Relaxed structures: C2/m CuAl(001) on Pnma NiSi(111)

5 cells of CuAl(001) on 3 of NiSi(111), with [1-10] along [1-10]; the film is strained by −2.0% and −4.1% in the plane and +2.8% along its normal. The learned potential PET-MAD placed the film on the substrate, for up to three pairs of terminations. DFT then relaxed up to 6 Å on each side of the interface, with the rest of the substrate held and the rest of the film rigid, and the same atoms of each slab alone.

The interface (75 Al, 75 Cu, 60 Ni and 60 Si atoms), relaxed in r2SCAN+rVV10:
270
Lattice="6.0976 0 0 0.6468 18.679 0 0 0 43.2" pbc="T T F"
Si 3.081 2.707 7.551
Si 1.264 8.934 7.551
Si 5.545 15.16 7.551
Si 0.781 0.235 7.732
Ni 4.714 1.145 7.743
Si 1.303 5.717 7.72
Si 5.062 6.461 7.732
Ni 2.897 7.371 7.743
Si 5.584 11.943 7.72
Si 3.245 12.688 7.732
Ni 1.08 13.597 7.743
Si 3.767 18.17 7.72
Ni 3.524 4.868 7.993
Ni 1.707 11.094 7.993
Ni 5.988 17.32 7.993
Si 5.37 3.432 8.122
Si 3.553 9.659 8.122
Si 1.736 15.885 8.122
Ni 1.428 3.71 8.859
Ni 5.708 9.936 8.859
Ni 3.891 16.163 8.859
Ni 2.388 1.226 9.18
Ni 0.571 7.452 9.18
Ni 4.851 13.678 9.18
Si 4.646 1.576 9.924
Si 2.829 7.802 9.924
Si 1.012 14.028 9.924
Ni 0.241 0.023 10.092
Ni 4.521 6.249 10.092
Ni 2.704 12.476 10.092
Si 3.125 4.47 10.239
Si 1.308 10.696 10.239
Si 5.589 16.923 10.239
Si 0.68 5.456 10.274
Si 4.961 11.682 10.274
Si 3.144 17.908 10.274
Ni 5.377 3.718 10.49
Ni 3.56 9.944 10.49
Ni 1.743 16.171 10.49
Si 0.983 2.192 10.636
Si 5.264 8.418 10.636
Si 3.447 14.644 10.636
Ni 3.217 2.489 11.41
Ni 1.4 8.715 11.41
Ni 5.681 14.942 11.41
Ni 4.185 0.007 11.644
Ni 2.368 6.234 11.644
Ni 0.551 12.46 11.644
Si 0.335 0.31 12.372
Si 4.616 6.536 12.372
Si 2.799 12.763 12.372
Ni 0.227 5.009 12.583
Ni 4.508 11.235 12.583
Ni 2.691 17.462 12.583
Si 4.916 3.246 12.726
Si 3.099 9.472 12.726
Si 1.282 15.698 12.726
Si 2.475 4.249 12.785
Si 0.658 10.475 12.785
Si 4.939 16.702 12.785
Ni 1.067 2.486 12.929
Ni 5.347 8.712 12.929
Ni 3.53 14.939 12.929
Si 2.776 0.959 13.14
Si 0.959 7.185 13.14
Si 5.239 13.411 13.14
Ni 3.184 7.474 13.821
Ni 5.026 1.256 13.864
Ni 1.392 13.717 13.883
Ni 4.181 5.009 14.094
Ni 6.641 17.443 14.127
Ni 2.352 11.238 14.16
Si 0.324 5.271 14.865
Si 4.588 11.582 14.893
Si 2.802 17.761 14.857
Ni 6.277 10.011 15.049
Ni 2.054 3.784 15.085
Ni 4.497 16.208 15.097
Si 0.621 2.046 15.224
Si 4.294 3.022 15.24
Si 4.875 8.24 15.167
Si 2.389 9.215 15.223
Si 3.093 14.409 15.271
Si 0.654 15.467 15.32
Ni 2.861 1.243 15.416
Ni 1.025 7.459 15.386
Ni 5.345 13.717 15.461
Si 2.795 5.987 15.576
Si 5.229 18.383 15.623
Si 0.94 12.175 15.687
Ni 0.726 0.05 16.305
Ni 5.034 6.251 16.326
Ni 4.055 9.986 16.483
Ni 3.163 12.437 16.517
Ni 2.382 16.223 16.604
Ni 5.949 3.798 16.66
Si 2.068 4.297 17.344
Ni 3.758 2.635 17.41
Si 6.294 10.252 17.373
Si 4.582 16.496 17.415
Ni 2.046 8.765 17.498
Si 4.33 8.048 17.63
Ni 6.337 15.043 17.607
Si 5.922 1.808 17.71
Si 0.704 6.883 17.678
Ni 4.69 0.027 17.823
Si 2.426 0.887 17.819
Ni 2.907 6.359 17.792
Si 4.761 13.455 17.814
Si 2.369 14.209 17.825
Ni 0.856 12.462 17.985
Si 1.187 17.342 18.12
Si 4.416 4.653 18.275
Si 2.47 10.829 18.299
Ni 4.584 11.301 18.442
Ni 1.497 2.761 18.762
Ni 0.432 5.01 18.859
Ni 6.103 8.549 18.89
Ni 3.351 17.645 18.868
Ni 3.822 15.093 19.31
Cu 5.702 16.626 19.516
Cu 0.644 0.723 19.687
Cu 4.694 6.636 19.733
Cu 3.756 9.049 19.679
Cu 3.538 2.879 19.853
Cu 2.608 5.162 19.913
Cu 6.106 10.572 20.02
Cu 5.4 12.935 19.992
Cu 1.351 14.423 19.963
Cu 1.733 17.136 20.453
Al 2.945 0.693 20.792
Al 1.192 3.504 21.036
Al 3.896 11.094 20.98
Al 2.6 7.316 21.084
Cu 5.283 2.139 21.23
Al 4.725 4.532 21.161
Cu 0.562 5.968 21.214
Cu 1.859 9.622 21.199
Al 1.335 12.072 21.189
Cu 3.294 13.386 21.243
Al 5.87 8.297 21.262
Al 5.31 14.872 21.305
Cu 4.313 17.119 21.278
Al 6.166 18.536 21.604
Al 2.724 15.538 21.805
Cu 3.275 2.783 22.442
Cu 1.116 1.468 22.489
Cu 2.515 5.207 22.478
Cu 3.806 9.015 22.491
Cu 5.202 12.666 22.548
Cu 4.654 6.577 22.569
Cu 6.018 10.351 22.585
Cu 6.555 16.422 22.616
Cu 1.208 13.984 22.659
Cu 2.556 17.835 22.696
Al 0.463 5.923 23.842
Al 5.176 2.162 23.855
Al 1.792 9.647 23.877
Al 3.157 13.402 23.882
Al 4.487 17.132 23.881
Al 1.574 3.426 24.02
Al 2.937 7.174 24.068
Al 4.271 10.899 24.079
Al 5.62 14.623 24.129
Al 0.912 18.381 24.201
Al 2.732 0.942 24.306
Al 4.1 4.666 24.285
Al 5.434 8.398 24.283
Al 0.692 12.121 24.339
Al 2.018 15.873 24.453
Cu 4.639 0.269 25.621
Cu 5.988 4.005 25.621
Cu 1.239 7.741 25.621
Cu 2.588 11.477 25.621
Cu 3.937 15.213 25.621
Cu 0.7 1.635 25.684
Cu 2.049 5.371 25.684
Cu 3.398 9.107 25.684
Cu 4.747 12.843 25.684
Cu 6.095 16.578 25.684
Cu 2.689 0.946 26.997
Al 4.692 2.355 26.984
Al 2.038 3.271 27.012
Cu 4.038 4.682 26.997
Al 6.04 6.091 26.984
Al 3.387 7.007 27.012
Cu 5.387 8.418 26.997
Al 1.292 9.826 26.984
Al 4.736 10.743 27.012
Cu 0.638 12.154 26.997
Al 2.641 13.562 26.984
Al 6.085 14.479 27.012
Cu 1.987 15.889 26.997
Al 3.99 17.298 26.984
Al 1.336 18.215 27.012
Cu 4.679 0.256 28.31
Cu 6.028 3.992 28.31
Cu 1.279 7.727 28.31
Cu 2.628 11.463 28.31
Cu 3.977 15.199 28.31
Cu 0.741 1.622 28.374
Cu 2.09 5.358 28.374
Cu 3.439 9.094 28.374
Cu 4.788 12.829 28.374
Cu 6.137 16.565 28.374
Al 2.641 0.954 29.663
Al 3.99 4.69 29.663
Al 5.339 8.426 29.663
Al 0.59 12.161 29.663
Al 1.939 15.897 29.663
Al 5.14 2.201 29.883
Al 0.391 5.937 29.883
Al 1.74 9.673 29.883
Al 3.089 13.409 29.883
Al 4.438 17.145 29.883
Al 1.538 3.452 30.1
Al 2.887 7.188 30.1
Al 4.236 10.923 30.1
Al 5.585 14.659 30.1
Al 0.836 18.395 30.1
Cu 4.242 0.412 31.411
Cu 3.44 2.79 31.384
Cu 5.591 4.148 31.411
Cu 4.789 6.525 31.384
Cu 0.842 7.884 31.411
Cu 6.138 10.261 31.384
Cu 2.191 11.62 31.411
Cu 1.389 13.997 31.384
Cu 3.54 15.355 31.411
Cu 2.738 17.733 31.384
Cu 1.473 3.469 32.705
Cu 2.822 7.205 32.705
Cu 4.171 10.94 32.705
Cu 5.52 14.676 32.705
Cu 0.771 18.412 32.705
Al 2.13 1.139 32.752
Al 5.57 2.059 32.774
Al 3.478 4.874 32.752
Al 0.822 5.795 32.774
Al 4.827 8.61 32.752
Al 2.17 9.531 32.774
Al 6.176 12.346 32.752
Al 3.519 13.267 32.774
Al 1.427 16.082 32.752
Al 4.868 17.002 32.774
Cu 4.245 0.414 34.101
Cu 3.461 2.784 34.073
Cu 5.594 4.15 34.101
Cu 4.81 6.52 34.073
Cu 0.845 7.886 34.101
Cu 6.159 10.256 34.073
Cu 2.194 11.622 34.101
Cu 1.41 13.992 34.073
Cu 3.543 15.358 34.101
Cu 2.759 17.728 34.073
Al 1.488 3.466 35.322
Al 2.837 7.202 35.322
Al 4.185 10.938 35.322
Al 5.534 14.674 35.322
Al 0.786 18.409 35.322
Al 2.524 1.002 35.767
Al 5.176 2.2 35.766
Al 3.872 4.738 35.767
Al 0.428 5.936 35.766
Al 5.221 8.473 35.767
Al 1.777 9.672 35.766
Al 0.473 12.209 35.767
Al 3.125 13.408 35.766
Al 1.821 15.945 35.767
Al 4.474 17.143 35.766

The strained slab of C2/m CuAl(001) alone (75 Al and 75 Cu atoms), relaxed in r2SCAN+rVV10:
150
Lattice="6.0976 0 0 0.6468 18.679 0 0 0 28.8" pbc="T T F"
Cu 1.16 1.457 6.451
Cu 3.157 2.864 6.469
Cu 2.509 5.193 6.451
Cu 4.506 6.6 6.469
Cu 3.858 8.929 6.451
Cu 5.855 10.336 6.469
Cu 5.207 12.665 6.451
Cu 1.106 14.071 6.469
Cu 6.556 16.401 6.451
Cu 2.455 17.807 6.469
Al 1.108 3.573 7.638
Al 2.457 7.309 7.638
Al 3.806 11.044 7.638
Al 5.155 14.78 7.638
Al 6.503 18.516 7.638
Al 3.189 0.756 7.662
Al 4.538 4.492 7.662
Al 5.887 8.228 7.662
Al 1.138 11.964 7.662
Al 2.487 15.699 7.662
Cu 5.203 2.162 7.818
Cu 0.455 5.898 7.818
Cu 1.804 9.634 7.818
Cu 3.152 13.369 7.818
Cu 4.501 17.105 7.818
Cu 1.074 1.488 9.101
Cu 3.242 2.836 9.129
Cu 2.423 5.224 9.101
Cu 4.591 6.571 9.129
Cu 3.772 8.96 9.101
Cu 5.939 10.307 9.129
Cu 5.121 12.696 9.101
Cu 1.191 14.043 9.129
Cu 6.47 16.431 9.101
Cu 2.54 17.779 9.129
Al 5.135 2.191 10.425
Al 0.386 5.927 10.425
Al 1.735 9.663 10.425
Al 3.084 13.399 10.425
Al 4.433 17.134 10.425
Al 1.516 3.436 10.598
Al 2.865 7.172 10.598
Al 4.214 10.908 10.598
Al 5.563 14.644 10.598
Al 0.814 18.38 10.598
Al 2.702 0.927 10.829
Al 4.051 4.662 10.829
Al 5.4 8.398 10.829
Al 0.651 12.134 10.829
Al 2 15.87 10.829
Cu 4.592 0.272 12.138
Cu 5.941 4.008 12.138
Cu 1.192 7.744 12.138
Cu 2.541 11.479 12.138
Cu 3.89 15.215 12.138
Cu 0.653 1.638 12.201
Cu 2.002 5.374 12.201
Cu 3.35 9.109 12.201
Cu 4.699 12.845 12.201
Cu 6.048 16.581 12.201
Cu 2.642 0.949 13.515
Al 4.644 2.357 13.501
Al 1.991 3.274 13.529
Cu 3.991 4.685 13.515
Al 5.993 6.093 13.501
Al 3.34 7.01 13.529
Cu 5.34 8.421 13.515
Al 1.245 9.829 13.501
Al 4.689 10.745 13.529
Cu 0.591 12.156 13.515
Al 2.593 13.565 13.501
Al 6.038 14.481 13.529
Cu 1.94 15.892 13.515
Al 3.942 17.301 13.501
Al 1.289 18.217 13.529
Cu 4.632 0.258 14.827
Cu 5.981 3.994 14.827
Cu 1.232 7.73 14.827
Cu 2.581 11.466 14.827
Cu 3.93 15.202 14.827
Cu 0.694 1.625 14.892
Cu 2.043 5.36 14.892
Cu 3.392 9.096 14.892
Cu 4.74 12.832 14.892
Cu 6.089 16.568 14.892
Al 2.594 0.957 16.18
Al 3.943 4.692 16.18
Al 5.292 8.428 16.18
Al 0.543 12.164 16.18
Al 1.892 15.9 16.18
Al 5.093 2.204 16.401
Al 0.344 5.94 16.401
Al 1.693 9.676 16.401
Al 3.042 13.411 16.401
Al 4.391 17.147 16.401
Al 1.491 3.454 16.617
Al 2.84 7.19 16.617
Al 4.189 10.926 16.617
Al 5.538 14.662 16.617
Al 0.789 18.398 16.617
Cu 4.195 0.415 17.928
Cu 3.393 2.792 17.902
Cu 5.544 4.151 17.928
Cu 4.741 6.528 17.902
Cu 0.795 7.886 17.928
Cu 6.09 10.264 17.902
Cu 2.144 11.622 17.928
Cu 1.342 14 17.902
Cu 3.493 15.358 17.928
Cu 2.69 17.735 17.902
Cu 1.426 3.471 19.222
Cu 2.775 7.207 19.222
Cu 4.124 10.943 19.222
Cu 5.473 14.679 19.222
Cu 0.724 18.415 19.222
Al 2.082 1.141 19.269
Al 5.523 2.062 19.291
Al 3.431 4.877 19.269
Al 0.774 5.798 19.291
Al 4.78 8.613 19.269
Al 2.123 9.533 19.291
Al 6.129 12.349 19.269
Al 3.472 13.269 19.291
Al 1.38 16.084 19.269
Al 4.821 17.005 19.291
Cu 4.198 0.417 20.619
Cu 3.414 2.787 20.59
Cu 5.547 4.153 20.619
Cu 4.763 6.523 20.59
Cu 0.798 7.889 20.619
Cu 6.112 10.259 20.59
Cu 2.147 11.624 20.619
Cu 1.363 13.994 20.59
Cu 3.496 15.36 20.619
Cu 2.712 17.73 20.59
Al 1.44 3.469 21.839
Al 2.789 7.205 21.839
Al 4.138 10.94 21.839
Al 5.487 14.676 21.839
Al 0.738 18.412 21.839
Al 2.476 1.004 22.284
Al 5.129 2.203 22.284
Al 3.825 4.74 22.284
Al 0.381 5.939 22.284
Al 5.174 8.476 22.284
Al 1.729 9.674 22.284
Al 0.425 12.212 22.284
Al 3.078 13.41 22.284
Al 1.774 15.948 22.284
Al 4.427 17.146 22.284
